Relaxed structures from a DFT study of In on Si's site at the Si core of the basal 30° Shockley partial in SiC (P63mc)

They can include metastable forms and reference structures, such as a clean host or a free molecule. Learned potentials proposed many of the starting structures, and made any amorphous part.

The defect in the perfect supercell (C448InSi447, charge -1), relaxed in r2SCAN:
896
Lattice="18.6574 -20.1532 -1.5388 18.6574 20.1532 1.5388 0 0 12.3107" pbc="T T T"
In 18.654 -20.142 -1.538
Si 17.765 -17.59 0.004
C 17.755 -15.697 0.021
Si 15.986 -15.101 0.005
Si 21.329 -15.102 0.002
C 15.986 -13.213 0.001
C 21.327 -13.213 0.004
Si 14.212 -12.591 0
Si 19.546 -12.591 0
Si 24.876 -12.596 0
C 14.213 -10.696 0
C 19.546 -10.694 0
C 24.877 -10.7 0
Si 10.661 -10.078 0
Si 15.991 -10.075 0
Si 21.323 -10.075 0.001
Si 26.653 -10.078 0
C 10.662 -8.189 0
C 15.992 -8.185 0
C 21.323 -8.185 0
C 26.653 -8.189 0
Si 7.109 -7.56 0
Si 12.438 -7.557 0
Si 17.769 -7.556 0
Si 23.1 -7.557 0
Si 28.43 -7.558 0
C 7.112 -5.666 0
C 12.44 -5.663 0
C 17.769 -5.661 0
C 23.099 -5.662 0
C 28.428 -5.664 0
Si 5.334 -5.042 0
Si 10.663 -5.04 0
Si 15.993 -5.039 0
Si 21.323 -5.039 0
Si 26.653 -5.04 0
Si 31.984 -5.04 0
C 5.338 -3.155 0
C 10.665 -3.151 0
C 26.65 -3.151 0
C 31.979 -3.152 0
C 15.993 -3.15 0
C 21.322 -3.15 0
Si 3.554 -2.528 0
Si 8.887 -2.52 0
Si 14.217 -2.52 0
Si 19.546 -2.519 0
Si 24.875 -2.52 0
Si 30.205 -2.52 0
C 35.305 -0.708 0
C 3.558 -0.632 0
C 8.892 -0.626 0
C 14.218 -0.625 0
C 19.545 -0.625 0
C 24.872 -0.625 0
C 30.194 -0.625 0
Si 5.33 -0.005 0
Si 10.665 -0.002 0
Si 15.993 -0.001 0
Si 21.322 -0.001 0
Si 26.649 -0.002 0
Si 31.974 -0.005 0
C 18.656 -18.264 1.537
Si 20.432 -17.635 1.535
C 15.098 -15.736 1.541
C 20.433 -15.732 1.537
Si 18.655 -15.101 1.544
C 13.324 -13.225 1.539
C 18.66 -13.213 1.543
C 23.99 -13.225 1.54
Si 16.88 -12.591 1.539
Si 22.212 -12.591 1.541
C 11.549 -10.7 1.539
C 16.88 -10.695 1.54
C 22.213 -10.696 1.541
Si 13.326 -10.076 1.539
Si 18.658 -10.075 1.539
Si 23.989 -10.076 1.539
C 7.997 -8.191 1.539
C 13.327 -8.187 1.539
C 18.657 -8.185 1.539
C 23.988 -8.187 1.539
C 29.317 -8.191 1.539
Si 9.774 -7.558 1.539
Si 15.104 -7.556 1.539
Si 20.434 -7.556 1.539
Si 25.765 -7.558 1.539
C 9.776 -5.664 1.539
C 15.105 -5.662 1.539
C 20.434 -5.661 1.539
C 25.764 -5.663 1.539
C 31.093 -5.666 1.539
Si 7.998 -5.04 1.539
Si 13.328 -5.039 1.539
Si 18.658 -5.038 1.539
Si 23.988 -5.039 1.539
Si 29.318 -5.04 1.539
C 8.002 -3.153 1.539
C 13.329 -3.151 1.539
C 23.986 -3.15 1.539
C 29.314 -3.152 1.539
C 18.658 -3.15 1.539
Si 6.223 -2.521 1.539
Si 11.552 -2.52 1.539
Si 16.881 -2.519 1.539
Si 22.21 -2.519 1.539
Si 27.539 -2.52 1.539
Si 32.866 -2.52 1.545
C 6.229 -0.626 1.539
C 11.555 -0.625 1.539
C 16.881 -0.625 1.539
C 22.209 -0.625 1.539
C 27.534 -0.626 1.539
Si 8 -0.002 1.538
Si 13.329 -0.002 1.539
Si 18.658 -0.001 1.539
Si 23.986 -0.001 1.539
Si 29.312 -0.002 1.54
Si 34.609 -0.015 1.542
C 2.667 1.888 1.538
C 8 1.887 1.539
C 13.329 1.887 1.539
C 18.658 1.887 1.539
C 23.986 1.887 1.539
C 29.314 1.887 1.54
C 34.647 1.889 1.539
Si 4.44 2.516 1.54
Si 9.774 2.518 1.539
Si 15.105 2.518 1.539
Si 20.434 2.518 1.539
Si 25.764 2.518 1.539
Si 31.095 2.517 1.539
C 4.447 4.416 1.541
C 9.775 4.413 1.539
C 15.105 4.412 1.539
C 20.434 4.412 1.539
C 25.763 4.413 1.539
C 31.093 4.414 1.539
Si 7.997 5.036 1.539
Si 13.327 5.036 1.539
Si 18.658 5.036 1.539
Si 23.988 5.036 1.539
Si 29.319 5.037 1.539
C 7.997 6.926 1.539
C 13.327 6.924 1.539
C 18.657 6.923 1.539
C 23.988 6.924 1.539
C 29.317 6.926 1.539
Si 11.55 7.556 1.539
Si 16.881 7.555 1.539
Si 22.211 7.555 1.539
Si 27.541 7.556 1.539
C 11.549 9.45 1.539
C 16.88 9.447 1.539
C 22.212 9.448 1.539
C 27.541 9.451 1.539
Si 13.326 10.073 1.539
Si 18.658 10.073 1.539
Si 23.989 10.072 1.539
C 13.325 11.96 1.539
C 18.657 11.958 1.539
C 23.991 11.958 1.539
Si 15.102 12.592 1.539
Si 20.433 12.594 1.539
C 15.1 14.482 1.539
C 20.435 14.484 1.539
Si 18.656 15.126 1.539
C 18.656 17.018 1.539
Si 16.842 17.617 1.539
C 32.827 -0.626 1.562
Si 2.688 -0.015 1.569
C 1.005 -0.708 1.731
Si 17.77 -17.635 3.074
C 17.768 -15.735 3.079
Si 15.991 -15.116 3.078
Si 21.321 -15.116 3.077
C 15.991 -13.224 3.078
C 21.324 -13.223 3.079
Si 14.215 -12.596 3.078
Si 19.548 -12.59 3.08
Si 24.877 -12.596 3.078
C 14.215 -10.699 3.078
C 19.547 -10.694 3.079
C 24.877 -10.7 3.078
Si 10.661 -10.078 3.078
Si 15.992 -10.076 3.078
Si 21.324 -10.074 3.079
Si 26.653 -10.078 3.078
C 10.662 -8.189 3.078
C 15.992 -8.186 3.078
C 21.323 -8.185 3.078
C 26.653 -8.189 3.078
Si 7.109 -7.559 3.078
Si 12.439 -7.557 3.078
Si 17.769 -7.556 3.078
Si 23.1 -7.557 3.078
Si 28.43 -7.559 3.078
C 7.112 -5.666 3.078
C 12.44 -5.663 3.078
C 17.769 -5.661 3.078
C 23.099 -5.662 3.078
C 28.428 -5.665 3.078
Si 5.334 -5.042 3.078
Si 10.663 -5.04 3.078
Si 15.993 -5.039 3.078
Si 21.323 -5.039 3.078
Si 26.652 -5.04 3.078
Si 31.982 -5.042 3.08
C 5.34 -3.155 3.08
C 10.666 -3.151 3.078
C 15.993 -3.15 3.078
C 26.65 -3.151 3.078
C 31.975 -3.156 3.082
C 21.322 -3.15 3.078
Si 3.562 -2.52 3.078
Si 8.888 -2.52 3.078
Si 14.217 -2.52 3.078
Si 19.546 -2.519 3.078
Si 24.875 -2.52 3.078
Si 30.202 -2.521 3.081
C 3.599 -0.626 3.098
C 8.892 -0.626 3.078
C 14.218 -0.625 3.078
C 19.545 -0.625 3.078
C 24.872 -0.625 3.078
C 30.187 -0.626 3.085
C 35.536 -0.632 3.075
Si 0.017 -0.015 3.104
Si 5.352 -0.002 3.088
Si 10.665 -0.002 3.078
Si 15.993 -0.001 3.078
Si 21.321 -0.001 3.078
Si 26.649 -0.002 3.078
Si 31.962 -0.002 3.088
C 5.338 1.889 3.079
C 10.665 1.887 3.078
C 15.994 1.887 3.078
C 21.322 1.887 3.078
C 26.65 1.887 3.078
C 31.977 1.889 3.081
Si 7.11 2.519 3.078
Si 12.44 2.518 3.078
Si 17.77 2.518 3.078
Si 23.099 2.518 3.078
Si 28.429 2.518 3.078
Si 33.76 2.517 3.075
C 7.112 4.415 3.079
C 12.44 4.412 3.078
C 17.769 4.412 3.078
C 23.099 4.412 3.078
C 28.428 4.414 3.078
Si 5.332 5.037 3.079
Si 10.662 5.036 3.078
Si 15.993 5.036 3.078
Si 21.323 5.036 3.078
Si 26.653 5.037 3.078
Si 31.982 5.037 3.079
C 10.662 6.925 3.078
C 15.992 6.923 3.078
C 21.323 6.923 3.078
C 26.652 6.925 3.078
Si 8.884 7.556 3.078
Si 14.215 7.555 3.078
Si 19.546 7.555 3.078
Si 24.876 7.556 3.078
Si 30.206 7.557 3.078
C 14.215 9.448 3.078
C 19.546 9.448 3.078
C 24.877 9.449 3.078
C 8.884 9.451 3.078
Si 10.661 10.074 3.078
Si 15.992 10.073 3.078
Si 21.323 10.074 3.078
Si 26.653 10.074 3.078
C 15.991 11.959 3.078
C 21.324 11.959 3.078
Si 12.438 12.594 3.078
Si 17.769 12.594 3.077
Si 23.102 12.59 3.078
C 17.767 14.484 3.077
C 23.107 14.48 3.078
Si 15.988 15.104 3.083
Si 21.329 15.104 3.078
C 15.979 16.978 3.09
C 21.34 16.978 3.08
Si 19.564 17.617 3.108
C 18.655 -18.262 4.616
Si 20.433 -17.637 4.617
C 15.101 -15.739 4.617
C 20.435 -15.738 4.617
Si 18.656 -15.116 4.617
C 13.326 -13.225 4.617
C 18.659 -13.223 4.617
C 23.99 -13.226 4.617
Si 16.881 -12.595 4.617
Si 22.212 -12.595 4.617
C 11.549 -10.701 4.617
C 16.881 -10.698 4.617
C 22.212 -10.698 4.617
Si 13.327 -10.077 4.617
Si 18.658 -10.074 4.617
Si 23.988 -10.077 4.617
C 7.997 -8.191 4.617
C 13.327 -8.188 4.617
C 18.657 -8.185 4.617
C 23.988 -8.188 4.617
C 29.317 -8.191 4.617
Si 9.774 -7.559 4.617
Si 15.104 -7.557 4.617
Si 20.434 -7.556 4.617
Si 25.765 -7.558 4.616
C 9.776 -5.664 4.617
C 15.105 -5.662 4.617
C 20.434 -5.661 4.617
C 25.763 -5.664 4.617
C 31.091 -5.668 4.618
Si 7.998 -5.04 4.617
Si 13.328 -5.039 4.617
Si 18.657 -5.038 4.617
Si 23.987 -5.039 4.617
Si 29.316 -5.041 4.617
C 8.003 -3.153 4.617
C 13.33 -3.151 4.617
C 23.985 -3.15 4.616
C 29.312 -3.153 4.618
C 18.658 -3.15 4.617
Si 6.225 -2.52 4.618
Si 11.553 -2.52 4.617
Si 16.881 -2.519 4.617
Si 22.21 -2.519 4.616
Si 27.538 -2.52 4.617
Si 32.869 -2.522 4.617
C 0.889 -0.626 4.647
C 6.24 -0.626 4.623
C 11.556 -0.625 4.616
C 16.881 -0.625 4.617
C 22.208 -0.625 4.616
C 27.532 -0.626 4.619
C 32.865 -0.626 4.618
Si 2.67 -0.006 4.619
Si 8.007 -0.002 4.62
Si 13.33 -0.001 4.616
Si 18.657 -0.001 4.617
Si 23.985 -0.001 4.616
Si 29.308 -0.001 4.62
Si 34.649 -0.006 4.612
C 2.667 1.888 4.616
C 8.002 1.888 4.617
C 13.33 1.887 4.617
C 18.658 1.887 4.617
C 23.985 1.887 4.616
C 29.313 1.888 4.618
C 34.647 1.888 4.616
Si 4.442 2.516 4.616
Si 9.776 2.518 4.617
Si 15.105 2.518 4.617
Si 20.434 2.518 4.617
Si 25.763 2.518 4.617
Si 31.093 2.519 4.618
C 4.444 4.414 4.617
C 9.776 4.413 4.617
C 15.105 4.412 4.617
C 20.434 4.412 4.617
C 25.763 4.413 4.617
C 31.091 4.415 4.618
Si 7.998 5.037 4.617
Si 13.328 5.036 4.617
Si 18.658 5.036 4.617
Si 23.987 5.036 4.617
Si 29.317 5.037 4.617
C 7.998 6.926 4.617
C 13.327 6.924 4.617
C 18.657 6.923 4.617
C 23.987 6.924 4.617
C 29.317 6.927 4.617
Si 11.55 7.556 4.617
Si 16.881 7.555 4.617
Si 22.211 7.555 4.617
Si 27.541 7.557 4.617
C 11.549 9.449 4.617
C 16.88 9.447 4.617
C 22.212 9.448 4.617
C 27.541 9.451 4.617
Si 13.326 10.073 4.617
Si 18.657 10.073 4.617
Si 23.988 10.073 4.617
C 13.324 11.959 4.617
C 18.657 11.959 4.617
C 23.99 11.96 4.618
Si 15.102 12.59 4.618
Si 20.435 12.592 4.617
C 15.098 14.479 4.621
C 20.435 14.482 4.617
Si 18.653 15.104 4.621
C 18.651 16.978 4.629
Si 16.88 17.625 4.614
Si 17.77 -17.635 6.159
C 17.768 -15.735 6.154
Si 15.991 -15.116 6.156
Si 21.321 -15.116 6.157
C 15.991 -13.224 6.155
C 21.324 -13.223 6.154
Si 14.215 -12.596 6.156
Si 19.548 -12.59 6.154
Si 24.877 -12.596 6.155
C 14.215 -10.699 6.155
C 19.547 -10.694 6.154
C 24.877 -10.7 6.155
Si 10.661 -10.078 6.155
Si 15.992 -10.076 6.155
Si 21.324 -10.074 6.155
Si 26.653 -10.078 6.155
C 10.662 -8.189 6.155
C 15.992 -8.186 6.155
C 21.323 -8.185 6.155
C 26.652 -8.19 6.155
Si 7.108 -7.559 6.155
Si 12.439 -7.558 6.155
Si 17.769 -7.556 6.155
Si 23.1 -7.557 6.155
Si 28.429 -7.559 6.155
C 7.11 -5.665 6.155
C 12.441 -5.663 6.155
C 17.769 -5.661 6.155
C 23.099 -5.662 6.155
C 28.427 -5.666 6.155
Si 5.331 -5.039 6.155
Si 10.664 -5.04 6.155
Si 15.993 -5.039 6.155
Si 21.323 -5.039 6.155
Si 26.651 -5.04 6.156
Si 31.981 -5.042 6.156
C 5.336 -3.152 6.155
C 10.667 -3.152 6.155
C 26.648 -3.152 6.155
C 31.978 -3.154 6.156
C 15.994 -3.15 6.156
C 21.322 -3.15 6.155
Si 3.555 -2.519 6.155
Si 8.89 -2.52 6.155
Si 14.217 -2.52 6.155
Si 19.546 -2.519 6.155
Si 24.873 -2.52 6.155
Si 30.204 -2.521 6.156
C 3.565 -0.625 6.156
C 8.899 -0.626 6.155
C 14.218 -0.625 6.155
C 19.545 -0.625 6.155
C 24.87 -0.625 6.155
C 30.2 -0.626 6.155
C 35.533 -0.627 6.155
Si 0 -0.002 6.156
Si 5.339 -0.003 6.156
Si 10.669 -0.001 6.155
Si 15.993 -0.001 6.155
Si 21.321 -0.001 6.155
Si 26.646 -0.001 6.155
Si 31.981 -0.003 6.155
C 5.335 1.887 6.155
C 10.667 1.887 6.155
C 15.994 1.887 6.155
C 21.322 1.887 6.155
C 26.648 1.888 6.155
C 31.98 1.888 6.155
Si 7.11 2.518 6.155
Si 12.441 2.518 6.155
Si 17.77 2.518 6.155
Si 23.098 2.518 6.155
Si 28.427 2.519 6.155
Si 33.761 2.516 6.155
C 7.11 4.414 6.155
C 12.441 4.413 6.155
C 17.77 4.412 6.155
C 23.099 4.412 6.155
C 28.427 4.414 6.155
Si 5.33 5.036 6.155
Si 10.663 5.037 6.155
Si 15.993 5.036 6.155
Si 21.323 5.036 6.155
Si 26.652 5.037 6.155
Si 31.983 5.037 6.155
C 10.662 6.925 6.155
C 15.992 6.923 6.155
C 21.323 6.923 6.155
C 26.652 6.925 6.155
Si 8.885 7.556 6.155
Si 14.215 7.555 6.156
Si 19.546 7.555 6.155
Si 24.876 7.556 6.156
Si 30.207 7.557 6.155
C 14.214 9.447 6.155
C 19.546 9.447 6.155
C 24.877 9.45 6.156
C 8.884 9.451 6.155
Si 10.661 10.074 6.155
Si 15.992 10.071 6.156
Si 21.323 10.073 6.156
Si 26.653 10.075 6.156
C 15.99 11.956 6.156
C 21.324 11.96 6.156
Si 12.437 12.593 6.156
Si 17.767 12.589 6.157
Si 23.1 12.594 6.155
C 17.765 14.477 6.159
C 23.101 14.487 6.156
Si 15.989 15.11 6.157
Si 21.322 15.114 6.154
C 15.987 16.997 6.157
C 21.325 17.001 6.155
Si 19.542 17.633 6.158
C 18.656 -18.264 7.697
Si 20.432 -17.635 7.698
C 15.098 -15.736 7.693
C 20.433 -15.732 7.696
Si 18.655 -15.101 7.689
C 13.324 -13.225 7.694
C 18.66 -13.213 7.69
C 23.99 -13.225 7.693
Si 16.88 -12.591 7.694
Si 22.212 -12.591 7.692
C 11.549 -10.701 7.694
C 16.88 -10.695 7.694
C 22.213 -10.696 7.693
Si 13.326 -10.076 7.694
Si 18.658 -10.075 7.694
Si 23.989 -10.076 7.694
C 7.997 -8.191 7.694
C 13.327 -8.187 7.694
C 18.657 -8.185 7.694
C 23.988 -8.187 7.694
C 29.317 -8.191 7.694
Si 9.774 -7.559 7.694
Si 15.104 -7.557 7.694
Si 20.434 -7.556 7.694
Si 25.765 -7.558 7.694
C 9.776 -5.664 7.694
C 15.105 -5.662 7.694
C 20.434 -5.661 7.694
C 25.763 -5.663 7.694
C 31.091 -5.668 7.693
Si 7.998 -5.04 7.694
Si 13.328 -5.039 7.694
Si 18.658 -5.038 7.694
Si 23.987 -5.039 7.694
Si 29.316 -5.041 7.694
C 8.003 -3.153 7.693
C 13.33 -3.151 7.694
C 23.985 -3.15 7.694
C 29.312 -3.153 7.693
C 18.658 -3.15 7.694
Si 6.225 -2.52 7.693
Si 11.553 -2.52 7.695
Si 16.881 -2.519 7.694
Si 22.21 -2.519 7.694
Si 27.538 -2.52 7.693
Si 32.869 -2.522 7.694
C 0.889 -0.626 7.664
C 6.24 -0.626 7.688
C 11.556 -0.625 7.695
C 16.881 -0.625 7.694
C 22.208 -0.625 7.694
C 27.532 -0.626 7.692
C 32.865 -0.626 7.693
Si 2.67 -0.006 7.692
Si 8.007 -0.002 7.691
Si 13.33 -0.001 7.695
Si 18.657 -0.001 7.694
Si 23.985 -0.001 7.694
Si 29.308 -0.001 7.691
Si 34.649 -0.006 7.698
C 2.667 1.888 7.695
C 8.002 1.888 7.694
C 13.33 1.887 7.695
C 18.658 1.887 7.694
C 23.985 1.887 7.694
C 29.313 1.888 7.693
C 34.647 1.888 7.695
Si 4.442 2.516 7.695
Si 9.776 2.518 7.694
Si 15.105 2.518 7.694
Si 20.434 2.518 7.694
Si 25.763 2.518 7.694
Si 31.093 2.519 7.693
C 4.444 4.414 7.694
C 9.776 4.413 7.694
C 15.105 4.412 7.694
C 20.434 4.412 7.694
C 25.763 4.413 7.694
C 31.091 4.415 7.693
Si 7.998 5.037 7.694
Si 13.328 5.036 7.694
Si 18.658 5.036 7.694
Si 23.987 5.036 7.694
Si 29.317 5.037 7.694
C 7.998 6.926 7.694
C 13.327 6.923 7.694
C 18.658 6.923 7.694
C 23.987 6.924 7.694
C 29.317 6.927 7.694
Si 11.55 7.556 7.694
Si 16.881 7.554 7.694
Si 22.211 7.555 7.694
Si 27.541 7.557 7.694
C 11.549 9.45 7.694
C 16.881 9.446 7.694
C 22.212 9.448 7.694
C 27.542 9.451 7.694
Si 13.326 10.073 7.694
Si 18.658 10.072 7.694
Si 23.988 10.074 7.694
C 13.325 11.96 7.694
C 18.658 11.956 7.694
C 23.989 11.962 7.694
Si 15.102 12.591 7.694
Si 20.434 12.594 7.694
C 15.099 14.484 7.694
C 20.434 14.486 7.694
Si 18.654 15.11 7.694
C 18.654 16.994 7.694
Si 16.878 17.631 7.694
Si 17.765 -17.59 9.229
C 17.755 -15.697 9.212
Si 15.986 -15.101 9.228
Si 21.329 -15.102 9.231
C 15.986 -13.213 9.233
C 21.327 -13.213 9.229
Si 14.212 -12.591 9.233
Si 19.546 -12.591 9.233
Si 24.876 -12.596 9.233
C 14.213 -10.696 9.233
C 19.546 -10.694 9.233
C 24.877 -10.7 9.233
Si 10.661 -10.078 9.233
Si 15.991 -10.075 9.233
Si 21.323 -10.075 9.232
Si 26.653 -10.078 9.233
C 10.662 -8.189 9.233
C 15.992 -8.185 9.233
C 21.323 -8.185 9.233
C 26.653 -8.189 9.233
Si 7.109 -7.56 9.233
Si 12.439 -7.557 9.233
Si 17.769 -7.556 9.233
Si 23.1 -7.557 9.233
Si 28.43 -7.559 9.233
C 7.112 -5.666 9.232
C 12.44 -5.663 9.233
C 17.769 -5.661 9.233
C 23.099 -5.662 9.233
C 28.428 -5.665 9.233
Si 5.334 -5.042 9.233
Si 10.663 -5.04 9.233
Si 15.993 -5.039 9.233
Si 21.323 -5.039 9.233
Si 26.652 -5.04 9.233
Si 31.982 -5.042 9.231
C 5.34 -3.155 9.231
C 10.666 -3.151 9.233
C 15.994 -3.15 9.233
C 26.649 -3.151 9.233
C 31.975 -3.156 9.229
C 21.322 -3.15 9.233
Si 3.562 -2.52 9.233
Si 8.888 -2.52 9.233
Si 14.217 -2.52 9.233
Si 19.546 -2.519 9.233
Si 24.874 -2.52 9.233
Si 30.202 -2.521 9.23
C 3.599 -0.626 9.213
C 8.892 -0.626 9.233
C 14.218 -0.625 9.233
C 19.545 -0.625 9.233
C 24.872 -0.625 9.233
C 30.187 -0.626 9.225
C 35.536 -0.631 9.236
Si 0.017 -0.015 9.207
Si 5.352 -0.002 9.223
Si 10.665 -0.002 9.233
Si 15.993 -0.001 9.233
Si 21.321 -0.001 9.233
Si 26.649 -0.002 9.232
Si 31.962 -0.002 9.223
C 5.338 1.889 9.232
C 10.665 1.887 9.233
C 15.994 1.887 9.233
C 21.322 1.887 9.233
C 26.65 1.887 9.233
C 31.976 1.889 9.23
Si 7.11 2.519 9.233
Si 12.44 2.518 9.233
Si 17.77 2.518 9.233
Si 23.099 2.518 9.233
Si 28.428 2.518 9.233
Si 33.76 2.517 9.236
C 7.112 4.415 9.232
C 12.44 4.412 9.233
C 17.77 4.412 9.233
C 23.099 4.412 9.233
C 28.428 4.414 9.233
Si 5.332 5.037 9.232
Si 10.662 5.036 9.233
Si 15.992 5.036 9.233
Si 21.323 5.036 9.233
Si 26.653 5.037 9.233
Si 31.982 5.037 9.232
C 10.662 6.925 9.233
C 15.992 6.923 9.233
C 21.323 6.923 9.233
C 26.652 6.925 9.233
Si 8.884 7.556 9.233
Si 14.215 7.555 9.233
Si 19.546 7.555 9.233
Si 24.876 7.556 9.233
Si 30.206 7.557 9.233
C 14.214 9.447 9.233
C 19.546 9.447 9.233
C 24.877 9.449 9.233
C 8.884 9.451 9.233
Si 10.661 10.074 9.233
Si 15.992 10.071 9.233
Si 21.323 10.073 9.233
Si 26.653 10.075 9.233
C 15.99 11.956 9.232
C 21.324 11.959 9.232
Si 12.437 12.593 9.233
Si 17.767 12.589 9.232
Si 23.1 12.594 9.233
C 17.765 14.477 9.23
C 23.101 14.487 9.233
Si 15.989 15.11 9.232
Si 21.322 15.114 9.234
C 15.987 16.997 9.232
C 21.325 17.001 9.233
Si 19.542 17.633 9.23
C 1.004 -0.708 10.58
C 32.827 -0.625 10.749
Si 2.688 -0.015 10.742
C 18.657 -18.016 10.772
Si 20.439 -17.591 10.772
C 15.104 -15.732 10.772
C 20.459 -15.698 10.772
Si 18.657 -15.117 10.772
C 13.324 -13.224 10.772
C 18.657 -13.218 10.772
C 23.989 -13.225 10.772
Si 16.88 -12.591 10.772
Si 22.212 -12.591 10.772
C 11.548 -10.7 10.772
C 16.88 -10.694 10.772
C 22.212 -10.696 10.772
Si 13.325 -10.075 10.772
Si 18.658 -10.074 10.772
Si 23.988 -10.076 10.772
C 7.998 -8.191 10.772
C 13.326 -8.186 10.772
C 18.657 -8.185 10.772
C 23.988 -8.187 10.772
C 29.317 -8.191 10.772
Si 9.774 -7.558 10.772
Si 15.104 -7.556 10.772
Si 20.434 -7.556 10.772
Si 25.765 -7.558 10.772
C 9.776 -5.664 10.772
C 15.105 -5.661 10.772
C 20.434 -5.661 10.772
C 25.764 -5.663 10.772
C 31.093 -5.666 10.772
Si 7.998 -5.04 10.772
Si 13.328 -5.039 10.772
Si 18.658 -5.038 10.772
Si 23.988 -5.039 10.772
Si 29.318 -5.04 10.772
C 8.002 -3.153 10.772
C 13.329 -3.151 10.772
C 23.986 -3.15 10.772
C 29.314 -3.152 10.772
C 18.658 -3.15 10.772
Si 6.223 -2.521 10.772
Si 11.552 -2.52 10.772
Si 16.881 -2.519 10.772
Si 22.21 -2.519 10.772
Si 27.539 -2.52 10.772
Si 32.866 -2.52 10.766
C 6.229 -0.626 10.772
C 11.555 -0.625 10.772
C 16.881 -0.625 10.772
C 22.209 -0.625 10.772
C 27.534 -0.626 10.771
Si 8 -0.002 10.773
Si 13.329 -0.002 10.772
Si 18.657 -0.001 10.772
Si 23.986 -0.001 10.772
Si 29.312 -0.002 10.77
Si 34.609 -0.015 10.769
C 2.667 1.888 10.773
C 8 1.887 10.772
C 13.329 1.887 10.772
C 18.658 1.887 10.772
C 23.986 1.887 10.772
C 29.314 1.887 10.771
C 34.647 1.889 10.772
Si 4.44 2.516 10.771
Si 9.775 2.518 10.772
Si 15.105 2.518 10.772
Si 20.434 2.518 10.772
Si 25.764 2.518 10.772
Si 31.095 2.517 10.772
C 4.447 4.416 10.77
C 9.775 4.413 10.772
C 15.105 4.412 10.772
C 20.434 4.412 10.772
C 25.763 4.413 10.772
C 31.093 4.414 10.772
Si 7.997 5.036 10.772
Si 13.327 5.036 10.772
Si 18.658 5.036 10.772
Si 23.988 5.036 10.772
Si 29.319 5.036 10.772
C 7.997 6.926 10.772
C 13.327 6.924 10.772
C 18.657 6.923 10.772
C 23.988 6.924 10.772
C 29.317 6.926 10.772
Si 11.55 7.555 10.772
Si 16.881 7.555 10.772
Si 22.211 7.555 10.772
Si 27.541 7.556 10.772
C 11.549 9.449 10.772
C 16.88 9.447 10.772
C 22.212 9.448 10.772
C 27.541 9.451 10.772
Si 13.326 10.073 10.772
Si 18.658 10.073 10.772
Si 23.988 10.073 10.771
C 13.324 11.959 10.772
C 18.657 11.958 10.772
C 23.99 11.96 10.771
Si 15.102 12.589 10.77
Si 20.435 12.592 10.771
C 15.098 14.478 10.768
C 20.435 14.482 10.771
Si 18.653 15.104 10.767
C 18.651 16.977 10.76
Si 16.88 17.625 10.774
C 5.334 1.887 12.311
C 10.665 1.887 12.311
C 15.993 1.887 12.311
C 21.322 1.887 12.311
C 26.65 1.887 12.311
C 31.98 1.888 12.311
Si 7.107 2.517 12.311
Si 12.44 2.518 12.311
Si 17.769 2.518 12.311
Si 23.099 2.518 12.311
Si 28.429 2.517 12.311
Si 33.764 2.519 12.311
C 7.11 4.414 12.311
C 12.44 4.412 12.311
C 17.769 4.412 12.311
C 23.099 4.412 12.311
C 28.428 4.413 12.311
Si 5.331 5.036 12.311
Si 10.662 5.036 12.311
Si 15.992 5.036 12.311
Si 21.323 5.036 12.311
Si 26.653 5.036 12.311
Si 31.985 5.037 12.311
C 10.662 6.925 12.311
C 15.992 6.923 12.311
C 21.323 6.923 12.311
C 26.652 6.925 12.311
Si 8.884 7.556 12.311
Si 14.215 7.555 12.311
Si 19.546 7.555 12.311
Si 24.876 7.555 12.311
Si 30.206 7.557 12.311
C 14.215 9.448 12.311
C 19.546 9.448 12.311
C 24.877 9.449 12.31
C 8.884 9.451 12.311
Si 10.661 10.074 12.311
Si 15.992 10.073 12.311
Si 21.323 10.074 12.311
Si 26.653 10.074 12.311
C 15.991 11.959 12.31
C 21.324 11.959 12.311
Si 12.438 12.594 12.311
Si 17.769 12.593 12.312
Si 23.102 12.59 12.311
C 17.768 14.484 12.311
C 23.107 14.48 12.31
Si 15.988 15.104 12.305
Si 21.329 15.104 12.311
C 15.979 16.978 12.299
C 21.34 16.978 12.308
Si 19.564 17.617 12.281
